Relaxed structures from a DFT study of interstitial H in amorphous In-Ga oxide (In:Ga = 1:5)

They can include metastable forms and reference structures, such as a clean host or a free molecule. Learned potentials proposed many of the starting structures, and made any amorphous part.

A periodic cell (Ga60HIn12O108, charge +1), relaxed in r2SCAN:
181
Lattice="12.9808 0 0 0 12.9808 0 0 0 12.9808" pbc="T T T"
Ga 1.005 10.422 0.047
O 6.37 9.886 0.093
O 12.78 11.829 0.087
O 10.45 8.313 0.427
Ga 0.642 7.347 0.628
O 8.418 0.683 0.667
O 4.513 2.121 0.769
O 2.457 7.332 0.833
O 2.091 3.675 0.862
O 12.272 4.285 0.908
O 0.342 1.725 0.954
Ga 5.818 6.235 0.961
O 9.101 10.84 1.044
O 7.684 3.77 1.113
O 5.097 7.921 1.346
Ga 12.665 0.077 1.433
Ga 3.88 3.708 1.501
In 10.684 6.506 1.569
Ga 5.072 0.396 1.736
Ga 7.696 2.008 1.718
In 10.797 2.779 1.664
O 10.923 0.603 1.781
Ga 10.119 9.496 1.809
O 1.504 10.308 1.763
Ga 9.429 12.509 1.8
Ga 5.792 9.782 1.852
O 7.413 6.27 1.956
O 12.704 6.903 2.114
Ga 0.661 3.436 2.218
O 4.709 5.275 2.171
Ga 3.444 8.058 2.244
O 5.946 11.723 2.236
O 10.052 4.771 2.469
O 4.032 9.836 2.523
O 3.439 12.927 2.589
O 6.332 1.384 2.743
Ga 2.795 11.177 2.83
Ga 8.074 4.68 2.85
O 11.046 10.656 2.866
O 8.983 2.49 3.011
O 9.845 8 2.998
O 0.377 12.528 3.013
O 11.991 2.934 3.342
O 3.623 3.178 3.313
O 7.054 9.582 3.267
O 1.095 4.879 3.442
O 8.671 12.222 3.491
O 1.343 2.172 3.595
In 7.725 7.587 3.621
In 0.014 10.445 3.579
Ga 7.008 11.474 3.696
Ga 2.987 1.369 3.791
O 6.519 3.987 3.827
Ga 0.826 6.842 3.789
O 2.585 7.507 3.765
Ga 5.167 5.269 3.974
O 12.717 8.406 4.245
O 8.494 5.729 4.325
O 1.957 10.485 4.331
In 12.67 1.012 4.375
In 11.164 4.547 4.368
Ga 6.234 2.298 4.477
Ga 2.404 4.055 4.519
O 5.812 6.948 4.459
Ga 10.952 8.069 4.601
Ga 9.327 1.927 4.75
O 10.645 0.722 4.912
O 4.657 1.444 4.892
In 10.167 11.579 4.88
O 2.657 0.027 5.168
O 3.765 5.229 5.195
O 12.229 11.55 5.303
O 6.188 11.994 5.313
O 7.676 1.563 5.432
O 10.982 6.375 5.361
O 10.098 9.447 5.415
O 9.718 3.596 5.635
O 1.102 6.259 5.621
Ga 4.472 12.682 5.628
H 4.616 10.176 5.828
O 8.052 7.747 5.915
In 3.012 7.113 6.027
O 2.407 2.923 6.053
Ga 2.193 10.399 6.12
O 12.252 3.952 6.222
Ga 6.25 7.262 6.242
O 4.007 10.834 6.195
In 8.942 5.77 6.323
O 0.293 1.134 6.355
O 5.895 3.046 6.511
O 8.774 11.342 6.518
Ga 8.634 9.407 6.588
Ga 4.103 2.581 6.73
O 1.699 8.753 6.743
Ga 1.971 0.459 6.867
Ga 0.034 5.522 6.87
O 4.757 8.091 6.887
Ga 6.981 11.647 7.037
O 6.871 5.749 7.148
O 6.806 9.734 7.065
Ga 12.583 11.626 7.074
O 4.051 0.665 7.298
Ga 7.498 1.972 7.274
Ga 0.58 2.72 7.343
Ga 10.618 3.391 7.335
O 1.447 11.664 7.263
O 9.406 1.935 7.663
Ga 0.23 8.463 7.842
O 12.119 9.912 7.762
O 6.997 0.336 8.005
Ga 5.916 4.429 8.011
O 10.115 5.109 8.024
O 12.306 6.81 7.985
O 1.019 4.408 8.071
O 4.111 3.838 8.186
O 2.789 6.56 8.185
O 11.402 12.444 8.193
Ga 5.296 9.442 8.252
O 1.776 1.58 8.428
O 11.956 2.583 8.403
O 9.22 9.078 8.352
O 5.547 11.324 8.438
O 7.142 3.178 8.697
Ga 10.193 0.72 8.809
Ga 2.645 4.818 8.766
In 10.438 10.668 8.875
Ga 4.567 12.799 8.879
O 3.519 9.452 9.026
Ga 11.149 6.071 9.341
O 9.103 12.269 9.443
Ga 2.733 7.843 9.47
O 0.926 8.387 9.59
O 2.933 12.322 9.627
O 6.238 8.606 9.725
Ga 8.062 8.558 9.664
O 5.732 5.355 9.771
Ga 7.297 12.893 9.864
Ga 1.74 0.7 10.056
Ga 11.964 2.765 10.231
O 8.665 6.842 10.165
O 5.426 0.526 10.304
O 10.501 1.69 10.381
Ga 2.958 10.638 10.36
Ga 7.049 2.853 10.478
O 11.576 4.685 10.539
O 0.03 0.501 10.597
O 2.82 4.835 10.606
O 11.307 7.53 10.57
Ga 7.19 5.941 10.73
O 11.602 10.467 10.662
Ga 12.656 8.906 10.859
O 7.903 1.337 10.953
Ga 4.583 4.562 11.014
O 3.458 7.525 11.141
O 7.178 11.525 11.094
O 5.362 2.938 11.212
O 7.884 4.305 11.238
O 8.93 9.147 11.194
O 1.402 10.579 11.263
O 0.388 3.125 11.393
Ga 12.071 12.15 11.378
O 2.687 1.442 11.544
O 4.329 10.363 11.529
Ga 9.825 7.574 11.752
In 5.298 8.48 11.762
Ga 4.566 1.392 11.922
Ga 9.482 1.233 11.951
In 8.951 11.001 11.986
O 10.337 12.556 12.017
Ga 12.644 4.689 12.124
O 0.83 6.117 12.2
Ga 2.74 6.163 12.222
O 6.482 6.791 12.21
Ga 5.719 11.373 12.173
Ga 1.509 2.338 12.655
O 9.993 2.852 12.738
O 4.308 5.22 12.735
O 9.79 5.909 12.705
O 0.084 8.823 12.675
Ga 8.876 4.326 12.756
O 5.05 12.86 12.918

A periodic cell (Ga60HIn12O108, charge +1), relaxed in HSE06:
181
Lattice="12.9808 0 0 0 12.9808 0 0 0 12.9808" pbc="T T T"
Ga 0.99 10.416 0.048
O 6.325 9.867 0.099
O 12.771 11.824 0.085
O 10.438 8.314 0.434
Ga 0.639 7.34 0.627
O 8.419 0.694 0.671
O 4.522 2.114 0.762
O 2.453 7.356 0.827
O 2.094 3.646 0.863
O 12.291 4.238 0.908
O 0.361 1.693 0.957
Ga 5.825 6.258 0.986
O 9.108 10.85 1.037
O 7.709 3.775 1.132
Ga 12.655 0.067 1.436
O 5.099 7.913 1.424
Ga 3.883 3.698 1.488
In 10.661 6.525 1.584
Ga 5.072 0.394 1.738
Ga 7.707 2.016 1.728
In 10.801 2.78 1.671
O 10.916 0.608 1.762
Ga 10.112 9.503 1.809
O 1.481 10.341 1.764
Ga 9.421 12.517 1.801
Ga 5.773 9.775 1.865
O 7.424 6.278 1.965
O 12.692 6.875 2.097
Ga 0.67 3.433 2.218
O 4.74 5.246 2.157
Ga 3.427 8.075 2.25
O 5.941 11.719 2.243
O 10.063 4.782 2.477
O 4.006 9.853 2.503
O 3.439 12.935 2.597
O 6.338 1.387 2.736
Ga 2.779 11.191 2.825
Ga 8.079 4.687 2.858
O 11.042 10.648 2.868
O 8.998 2.488 3.017
O 9.828 8.01 2.997
O 0.336 12.536 3.032
O 11.988 2.943 3.348
O 3.623 3.176 3.302
O 7.04 9.576 3.273
O 1.107 4.878 3.44
O 8.669 12.201 3.485
O 1.343 2.172 3.587
In 7.717 7.588 3.629
In 0 10.454 3.588
Ga 7.003 11.466 3.698
Ga 2.988 1.379 3.797
O 6.528 3.982 3.836
Ga 0.819 6.84 3.781
O 2.569 7.519 3.763
Ga 5.175 5.263 3.965
O 12.7 8.403 4.208
O 8.491 5.734 4.333
O 1.939 10.508 4.327
In 12.662 1.039 4.367
In 11.154 4.545 4.374
Ga 6.248 2.29 4.476
Ga 2.419 4.059 4.507
O 5.828 6.931 4.465
Ga 10.944 8.073 4.595
Ga 9.335 1.927 4.756
O 10.646 0.714 4.893
O 4.668 1.448 4.892
In 10.159 11.573 4.878
O 2.669 0.042 5.172
O 3.762 5.25 5.169
O 10.969 6.376 5.343
O 12.203 11.516 5.317
O 6.183 11.991 5.312
O 7.687 1.568 5.437
O 10.088 9.44 5.415
O 9.724 3.594 5.64
O 1.096 6.278 5.614
Ga 4.476 12.693 5.634
H 4.613 10.183 5.84
O 8.048 7.744 5.929
O 2.434 2.924 6.032
In 3.005 7.12 6.017
Ga 2.188 10.408 6.11
O 12.244 3.966 6.225
Ga 6.25 7.248 6.245
O 3.996 10.843 6.177
O 0.295 1.161 6.333
In 8.945 5.78 6.322
O 5.911 3.032 6.524
O 8.762 11.335 6.496
Ga 8.632 9.407 6.593
Ga 4.117 2.577 6.724
O 1.696 8.763 6.735
Ga 1.958 0.466 6.853
Ga 0.051 5.519 6.861
O 4.758 8.085 6.878
Ga 6.979 11.644 7.031
O 6.805 9.734 7.069
Ga 12.569 11.602 7.078
O 6.879 5.742 7.151
O 1.429 11.674 7.24
O 4.061 0.671 7.301
Ga 7.502 1.964 7.282
Ga 0.575 2.722 7.345
Ga 10.616 3.404 7.34
O 9.413 1.94 7.672
Ga 0.239 8.46 7.842
O 12.118 9.899 7.781
O 7.012 0.325 8.012
O 1.045 4.405 8.041
Ga 5.932 4.42 8.016
O 10.12 5.126 8.024
O 12.329 6.801 7.983
O 4.124 3.852 8.163
O 2.785 6.571 8.171
Ga 5.298 9.443 8.245
O 11.387 12.434 8.184
O 1.768 1.571 8.416
O 11.96 2.611 8.406
O 9.211 9.101 8.362
O 5.54 11.324 8.417
O 7.148 3.171 8.708
Ga 2.662 4.827 8.743
Ga 10.188 0.714 8.813
In 10.444 10.666 8.891
Ga 4.57 12.796 8.876
O 3.524 9.447 9.028
Ga 11.182 6.066 9.339
O 9.105 12.264 9.445
Ga 2.734 7.843 9.464
O 0.928 8.381 9.589
O 2.935 12.319 9.617
O 6.245 8.618 9.723
Ga 8.068 8.566 9.677
O 5.738 5.338 9.787
Ga 7.301 12.896 9.875
Ga 1.744 0.696 10.046
Ga 11.961 2.775 10.231
O 8.637 6.857 10.208
O 5.43 0.511 10.304
O 10.516 1.684 10.381
Ga 2.96 10.64 10.355
Ga 7.046 2.861 10.488
O 11.6 4.688 10.547
O 0.043 0.472 10.585
O 2.823 4.85 10.577
O 11.305 7.528 10.564
O 11.618 10.468 10.655
Ga 7.172 5.942 10.761
O 7.914 1.348 10.947
Ga 12.661 8.905 10.856
Ga 4.568 4.55 11.015
O 3.462 7.529 11.133
O 7.187 11.541 11.123
O 5.35 2.926 11.199
O 8.95 9.164 11.193
O 7.864 4.31 11.271
O 1.42 10.555 11.275
O 0.387 3.102 11.396
Ga 12.071 12.149 11.38
O 2.688 1.433 11.538
O 4.346 10.371 11.497
In 5.294 8.493 11.725
Ga 9.83 7.576 11.754
Ga 4.563 1.382 11.922
Ga 9.486 1.236 11.952
In 8.958 11.008 11.988
O 10.334 12.555 12.001
Ga 12.669 4.668 12.136
O 0.843 6.099 12.217
Ga 2.746 6.175 12.219
O 6.435 6.8 12.223
Ga 5.718 11.371 12.182
Ga 1.508 2.314 12.659
O 9.992 2.85 12.749
O 4.276 5.203 12.729
O 9.791 5.914 12.72
O 0.081 8.813 12.671
Ga 8.887 4.328 12.767
O 5.044 12.853 12.923

A periodic cell (Ga60HIn12O108, net moment 1 μB), relaxed in r2SCAN:
181
Lattice="12.9808 0 0 0 12.9808 0 0 0 12.9808" pbc="T T T"
O 6.391 9.857 0.092
Ga 1.044 10.458 0.054
O 12.79 11.843 0.079
O 10.517 8.359 0.482
O 8.396 0.72 0.644
Ga 0.673 7.37 0.614
O 4.555 2.119 0.734
O 2.494 7.344 0.79
O 0.319 1.732 0.922
O 2.08 3.649 0.854
O 12.274 4.297 0.899
Ga 5.926 6.225 1.025
O 9.106 10.868 1.034
O 7.678 3.827 1.083
Ga 12.638 0.094 1.423
Ga 3.895 3.729 1.421
O 5.167 7.891 1.427
In 10.788 2.818 1.637
In 10.691 6.541 1.62
Ga 5.066 0.397 1.707
O 10.894 0.635 1.747
Ga 7.663 2.061 1.674
Ga 10.118 9.539 1.839
O 1.487 10.37 1.785
Ga 9.395 12.548 1.789
Ga 5.812 9.767 1.851
O 7.521 6.287 1.983
O 4.774 5.257 2.145
O 12.73 6.915 2.096
Ga 0.659 3.438 2.191
Ga 3.47 8.025 2.221
O 5.944 11.721 2.23
O 4.007 9.832 2.393
O 10.092 4.793 2.508
O 3.405 12.958 2.521
O 6.335 1.382 2.715
Ga 2.82 11.189 2.847
Ga 8.117 4.667 2.877
O 11.042 10.703 2.883
O 8.957 2.54 2.977
O 9.841 8.034 3.019
O 0.346 12.568 3.011
O 11.993 2.924 3.318
O 3.646 3.188 3.263
O 7.059 9.597 3.28
O 1.062 4.882 3.441
O 8.655 12.238 3.482
O 1.366 2.205 3.587
In 7.733 7.599 3.648
In 0.021 10.48 3.58
O 2.564 7.51 3.729
Ga 6.989 11.492 3.714
Ga 3.007 1.372 3.768
O 6.539 3.967 3.823
Ga 0.801 6.856 3.776
Ga 5.171 5.233 3.965
O 12.701 8.436 4.218
H 4.426 11.134 4.157
O 8.495 5.735 4.348
O 1.96 10.492 4.341
In 12.677 1.045 4.37
In 11.227 4.559 4.373
O 5.831 6.91 4.442
Ga 6.225 2.271 4.464
Ga 2.395 4.025 4.473
Ga 10.951 8.095 4.622
Ga 9.331 1.954 4.71
O 10.641 0.74 4.87
O 4.65 1.402 4.868
In 10.162 11.605 4.869
O 2.624 0.04 5.147
O 3.734 5.23 5.143
O 12.219 11.567 5.304
O 6.242 12.078 5.337
O 7.694 1.579 5.414
O 10.987 6.394 5.358
O 10.065 9.471 5.4
O 9.745 3.597 5.598
O 1.037 6.297 5.619
Ga 4.435 12.593 5.62
O 8.038 7.753 5.94
O 2.407 2.929 6.035
In 2.964 7.121 5.961
Ga 2.21 10.435 6.138
O 12.259 3.984 6.222
Ga 6.233 7.25 6.232
O 0.284 1.175 6.346
In 8.934 5.768 6.325
O 3.975 10.86 6.357
O 5.891 3.038 6.479
Ga 8.6 9.437 6.57
O 8.818 11.373 6.558
Ga 4.104 2.563 6.698
O 1.673 8.776 6.726
O 4.7 8.065 6.772
Ga 1.962 0.476 6.852
Ga 12.967 5.575 6.908
O 6.774 9.788 6.987
Ga 7.027 11.709 7.048
O 6.852 5.749 7.14
Ga 12.573 11.638 7.071
O 4.04 0.687 7.28
Ga 7.517 1.997 7.251
Ga 0.594 2.753 7.336
Ga 10.626 3.399 7.306
O 1.414 11.7 7.275
O 9.425 1.946 7.645
Ga 4.944 9.778 7.589
Ga 0.221 8.467 7.849
O 12.113 9.927 7.761
O 7.037 0.381 8.022
Ga 5.899 4.425 7.998
O 10.084 5.097 7.991
O 12.226 6.849 8.019
O 4.102 3.826 8.146
O 1.018 4.443 8.056
O 2.805 6.569 8.133
O 11.411 12.48 8.193
O 9.243 9.12 8.318
O 1.775 1.597 8.418
O 11.962 2.617 8.393
O 5.592 11.371 8.433
O 7.166 3.204 8.657
Ga 2.659 4.833 8.727
Ga 10.202 0.75 8.812
O 3.568 9.476 8.942
In 10.456 10.707 8.871
Ga 4.583 12.833 8.85
Ga 10.936 6.142 9.4
Ga 2.813 7.86 9.406
O 9.118 12.298 9.465
O 0.998 8.423 9.563
O 2.964 12.328 9.621
Ga 8.248 8.476 9.671
O 5.735 5.289 9.757
Ga 7.303 12.941 9.884
Ga 1.762 0.704 10.037
O 6.55 7.973 9.967
O 8.982 6.755 10.127
Ga 11.933 2.857 10.209
O 5.434 0.518 10.302
Ga 3.025 10.627 10.319
O 10.522 1.717 10.381
Ga 7.094 2.965 10.455
O 11.517 4.734 10.548
O 0.068 0.51 10.61
O 2.83 4.839 10.56
Ga 7.171 6.138 10.601
O 11.428 7.579 10.63
O 11.653 10.505 10.647
O 7.914 1.413 10.931
Ga 12.751 8.957 10.85
Ga 4.59 4.542 11.015
O 3.507 7.509 11.093
O 7.212 11.558 11.115
O 5.402 2.932 11.197
O 7.902 4.447 11.165
O 9.027 9.143 11.21
O 1.489 10.568 11.275
O 0.365 3.171 11.372
O 4.43 10.295 11.433
Ga 12.081 12.185 11.377
O 2.699 1.474 11.521
In 5.379 8.412 11.748
Ga 9.968 7.612 11.807
Ga 9.48 1.275 11.942
Ga 4.588 1.388 11.897
In 8.993 11.018 11.969
O 10.348 12.596 12.014
Ga 12.615 4.732 12.115
O 0.834 6.132 12.192
Ga 2.74 6.154 12.163
Ga 5.738 11.345 12.167
O 6.473 6.667 12.275
Ga 1.484 2.348 12.616
O 9.956 2.909 12.721
Ga 8.85 4.409 12.705
O 4.214 5.127 12.737
O 9.848 5.949 12.747
O 0.132 8.859 12.679
O 5.019 12.821 12.896

A periodic cell (Ga60HIn12O108, net moment 1 μB), relaxed in HSE06:
181
Lattice="12.9808 0 0 0 12.9808 0 0 0 12.9808" pbc="T T T"
O 6.334 9.835 0.095
Ga 1.031 10.455 0.051
O 12.78 11.839 0.075
O 10.514 8.356 0.492
Ga 0.678 7.365 0.611
O 8.397 0.73 0.653
O 4.566 2.109 0.726
O 2.499 7.365 0.78
O 0.321 1.702 0.922
O 2.077 3.612 0.859
O 12.289 4.258 0.899
O 9.113 10.871 1.03
O 7.71 3.832 1.11
Ga 5.962 6.267 1.065
Ga 12.626 0.081 1.426
Ga 3.9 3.724 1.391
O 5.184 7.887 1.538
In 10.798 2.813 1.647
In 10.676 6.555 1.638
Ga 5.072 0.392 1.708
O 10.885 0.634 1.734
Ga 7.679 2.069 1.691
Ga 10.118 9.542 1.84
O 1.463 10.405 1.782
Ga 9.385 12.551 1.793
Ga 5.796 9.767 1.868
O 7.561 6.304 1.995
O 4.825 5.227 2.113
O 12.726 6.894 2.079
Ga 0.669 3.437 2.195
Ga 3.456 8.048 2.221
O 5.949 11.719 2.231
O 3.979 9.855 2.36
O 10.107 4.799 2.515
O 3.425 12.961 2.549
O 6.342 1.387 2.712
Ga 2.804 11.204 2.836
Ga 8.132 4.674 2.89
O 11.04 10.695 2.886
O 8.976 2.537 2.99
O 9.833 8.043 3.022
O 0.308 12.576 3.028
O 3.649 3.196 3.245
O 11.992 2.937 3.328
O 7.048 9.597 3.292
O 1.079 4.885 3.434
O 8.653 12.219 3.48
O 1.368 2.202 3.575
In 0.01 10.489 3.587
O 2.548 7.527 3.721
In 7.735 7.604 3.663
Ga 6.981 11.487 3.718
Ga 3.015 1.389 3.773
O 6.554 3.966 3.833
Ga 0.795 6.857 3.763
Ga 5.18 5.227 3.943
O 12.686 8.436 4.182
H 4.425 10.966 4.244
O 1.948 10.521 4.332
In 12.671 1.074 4.36
In 11.203 4.557 4.383
O 8.508 5.74 4.359
O 5.858 6.887 4.443
Ga 6.244 2.268 4.464
Ga 2.414 4.036 4.457
Ga 10.947 8.101 4.621
Ga 9.34 1.948 4.723
O 10.645 0.731 4.857
O 4.661 1.425 4.877
In 10.156 11.598 4.868
O 3.735 5.257 5.108
O 2.643 0.058 5.153
O 10.985 6.398 5.348
O 12.195 11.531 5.317
O 6.225 12.082 5.332
O 7.704 1.58 5.423
O 10.054 9.463 5.406
O 9.745 3.593 5.608
O 1.032 6.319 5.606
Ga 4.437 12.618 5.638
In 2.955 7.135 5.942
O 2.437 2.935 6.008
O 8.032 7.753 5.954
Ga 2.201 10.451 6.126
O 12.242 4 6.224
Ga 6.228 7.237 6.23
O 0.287 1.208 6.323
In 8.932 5.783 6.331
O 3.966 10.867 6.338
O 5.915 3.031 6.498
O 8.8 11.37 6.534
Ga 8.591 9.441 6.577
Ga 4.122 2.567 6.685
O 4.696 8.069 6.739
O 1.663 8.792 6.712
Ga 1.949 0.491 6.838
Ga 12.971 5.58 6.889
O 6.764 9.794 6.975
Ga 7.02 11.712 7.037
O 6.857 5.748 7.146
Ga 12.558 11.617 7.075
O 4.049 0.7 7.287
Ga 7.519 1.993 7.263
Ga 0.584 2.761 7.337
Ga 10.62 3.413 7.316
O 1.397 11.717 7.25
Ga 4.935 9.783 7.562
O 9.431 1.953 7.657
Ga 0.226 8.468 7.846
O 12.11 9.918 7.782
O 7.05 0.374 8.031
O 1.04 4.45 8.013
Ga 5.918 4.419 8.007
O 10.084 5.117 7.992
O 12.243 6.844 8.018
O 4.116 3.848 8.119
O 2.805 6.587 8.108
O 11.392 12.47 8.182
O 9.222 9.146 8.334
O 1.763 1.595 8.405
O 11.964 2.649 8.399
O 5.581 11.378 8.404
O 7.176 3.201 8.674
Ga 2.673 4.85 8.688
Ga 10.191 0.741 8.817
Ga 4.585 12.832 8.85
O 3.567 9.476 8.928
In 10.459 10.705 8.887
Ga 10.964 6.138 9.403
Ga 2.812 7.864 9.392
O 9.117 12.29 9.468
O 0.999 8.421 9.558
O 2.961 12.33 9.609
Ga 8.267 8.463 9.692
O 5.746 5.274 9.776
Ga 7.306 12.941 9.897
Ga 1.76 0.704 10.027
O 6.568 7.963 9.984
Ga 11.927 2.86 10.213
O 8.978 6.751 10.164
O 5.436 0.497 10.308
Ga 3.025 10.631 10.304
O 10.53 1.708 10.382
Ga 7.086 2.971 10.47
O 2.829 4.864 10.513
O 0.075 0.484 10.597
O 11.532 4.735 10.559
Ga 7.16 6.136 10.636
O 11.428 7.582 10.625
O 11.666 10.506 10.64
Ga 12.759 8.958 10.846
O 7.919 1.421 10.93
Ga 4.566 4.523 11.002
O 3.505 7.514 11.079
O 7.22 11.571 11.146
O 5.381 2.914 11.175
O 7.879 4.447 11.21
O 9.043 9.148 11.22
O 1.508 10.549 11.283
O 0.36 3.151 11.376
O 4.452 10.303 11.382
Ga 12.076 12.185 11.378
O 2.692 1.463 11.517
In 5.37 8.424 11.704
Ga 9.98 7.607 11.815
Ga 9.48 1.275 11.946
Ga 4.58 1.374 11.9
In 8.995 11.017 11.975
O 10.339 12.591 12.001
Ga 12.634 4.712 12.127
Ga 2.739 6.159 12.146
O 0.842 6.116 12.206
Ga 5.731 11.34 12.171
O 6.414 6.677 12.291
Ga 1.474 2.321 12.622
O 9.959 2.901 12.735
Ga 8.867 4.406 12.722
O 4.151 5.08 12.717
O 0.136 8.85 12.672
O 9.856 5.95 12.767
O 5.001 12.807 12.901

A periodic cell (Ga60HIn12O108, charge -1), relaxed in r2SCAN:
181
Lattice="12.9808 0 0 0 12.9808 0 0 0 12.9808" pbc="T T T"
O 6.462 9.858 0.081
Ga 1.077 10.47 0.132
O 12.786 11.833 0.116
O 10.508 8.362 0.482
O 8.378 0.724 0.632
Ga 0.662 7.349 0.619
O 4.585 2.146 0.703
O 2.08 3.658 0.85
O 2.48 7.299 0.79
O 0.32 1.742 0.931
O 12.264 4.299 0.895
Ga 5.932 6.182 1.003
O 9.128 10.873 1.047
O 7.662 3.834 1.062
O 5.16 7.865 1.294
Ga 12.634 0.107 1.442
Ga 3.897 3.722 1.423
In 10.774 2.824 1.632
In 10.672 6.542 1.619
Ga 5.034 0.401 1.687
O 10.877 0.647 1.715
Ga 7.632 2.067 1.656
Ga 10.144 9.546 1.846
Ga 5.827 9.776 1.825
Ga 9.378 12.564 1.789
O 1.542 10.44 1.857
O 7.513 6.28 1.988
O 4.767 5.259 2.146
O 12.713 6.9 2.099
Ga 0.651 3.447 2.189
Ga 3.485 8.01 2.18
O 5.977 11.73 2.17
O 4.024 9.791 2.302
O 3.329 0.051 2.402
O 10.083 4.794 2.51
O 6.317 1.379 2.702
Ga 8.109 4.658 2.881
O 11.075 10.688 2.899
O 8.937 2.546 2.958
O 9.841 8.036 3.018
Ga 2.983 11.186 2.986
O 0.299 12.61 3.045
O 11.98 2.926 3.314
O 3.65 3.189 3.262
O 7.05 9.59 3.263
O 1.047 4.893 3.447
O 8.652 12.227 3.476
O 1.363 2.254 3.606
In 7.732 7.6 3.645
In 0.073 10.51 3.586
Ga 2.988 1.357 3.737
O 2.582 7.5 3.705
Ga 6.965 11.497 3.702
O 6.527 3.955 3.816
Ga 0.812 6.864 3.775
Ga 5.163 5.226 3.966
H 4.312 11.523 4.03
O 12.717 8.439 4.208
O 8.479 5.732 4.349
In 12.687 1.073 4.409
In 11.246 4.571 4.371
O 5.823 6.911 4.436
O 1.976 10.45 4.397
Ga 6.193 2.252 4.458
Ga 2.382 4.006 4.475
Ga 10.968 8.107 4.612
Ga 9.33 1.963 4.692
O 10.635 0.746 4.857
O 4.628 1.361 4.858
In 10.167 11.603 4.864
O 2.541 0.074 5.126
O 3.723 5.229 5.139
O 10.98 6.404 5.349
O 12.213 11.559 5.324
O 6.287 12.063 5.343
O 7.694 1.593 5.393
O 10.065 9.466 5.395
Ga 4.388 12.434 5.403
O 9.756 3.601 5.587
O 1.043 6.308 5.626
O 8.035 7.759 5.937
In 2.971 7.123 5.963
O 2.394 2.948 6.061
O 12.266 3.995 6.223
Ga 6.229 7.258 6.227
Ga 2.21 10.421 6.194
In 8.938 5.774 6.32
O 0.271 1.176 6.384
O 5.874 3.022 6.457
O 3.952 10.879 6.469
Ga 8.609 9.441 6.575
O 8.839 11.368 6.571
Ga 4.096 2.502 6.687
O 4.703 8.076 6.777
O 1.68 8.756 6.778
Ga 1.98 0.468 6.858
Ga 0.002 5.576 6.919
O 6.785 9.784 7.014
Ga 7.034 11.715 7.036
O 6.843 5.744 7.122
Ga 12.566 11.645 7.087
Ga 7.517 1.996 7.226
O 3.987 0.668 7.269
Ga 10.631 3.401 7.301
O 1.401 11.703 7.305
Ga 0.612 2.751 7.356
O 9.431 1.945 7.636
Ga 4.957 9.79 7.626
O 12.115 9.924 7.785
Ga 0.221 8.466 7.889
O 7.047 0.388 8
Ga 5.887 4.413 7.97
O 10.083 5.099 7.986
O 12.229 6.844 8.033
O 4.105 3.8 8.14
O 1.021 4.449 8.075
O 2.832 6.555 8.143
O 11.41 12.477 8.224
O 9.258 9.107 8.318
O 1.762 1.59 8.446
O 11.965 2.639 8.398
O 5.634 11.374 8.486
O 7.173 3.211 8.625
Ga 2.676 4.816 8.726
Ga 10.175 0.734 8.812
Ga 4.557 12.816 8.813
In 10.46 10.698 8.903
O 3.596 9.464 8.99
Ga 10.934 6.15 9.405
Ga 2.834 7.847 9.419
O 9.097 12.282 9.457
O 1.016 8.411 9.596
O 5.744 5.29 9.735
Ga 8.247 8.485 9.668
O 2.966 12.303 9.656
Ga 7.266 12.927 9.86
O 6.559 7.971 9.991
Ga 1.762 0.687 10.051
O 9.004 6.765 10.114
Ga 11.922 2.856 10.21
O 5.414 0.547 10.255
O 10.518 1.706 10.376
Ga 7.104 2.956 10.422
Ga 3.036 10.609 10.369
O 11.503 4.734 10.551
O 2.841 4.823 10.564
Ga 7.188 6.13 10.575
O 11.456 7.584 10.65
O 0.078 0.496 10.658
O 11.681 10.5 10.662
O 7.91 1.4 10.905
Ga 12.792 8.972 10.897
Ga 4.609 4.552 11.007
O 7.935 4.435 11.119
O 3.524 7.482 11.105
O 7.189 11.566 11.113
O 5.423 2.944 11.183
O 9.054 9.161 11.19
O 1.501 10.536 11.333
O 0.353 3.169 11.377
Ga 12.078 12.172 11.412
O 2.702 1.483 11.521
O 4.421 10.258 11.505
Ga 9.982 7.623 11.802
In 5.388 8.374 11.816
Ga 9.468 1.266 11.933
Ga 4.597 1.398 11.868
In 8.947 11.017 11.993
O 10.329 12.581 12.005
Ga 12.604 4.732 12.111
O 0.826 6.127 12.182
Ga 2.739 6.134 12.167
Ga 5.734 11.334 12.184
O 6.522 6.619 12.262
Ga 1.482 2.345 12.617
O 9.944 2.906 12.712
Ga 8.842 4.41 12.684
O 4.235 5.128 12.733
O 9.84 5.953 12.741
O 0.141 8.872 12.737
O 5.024 12.835 12.867
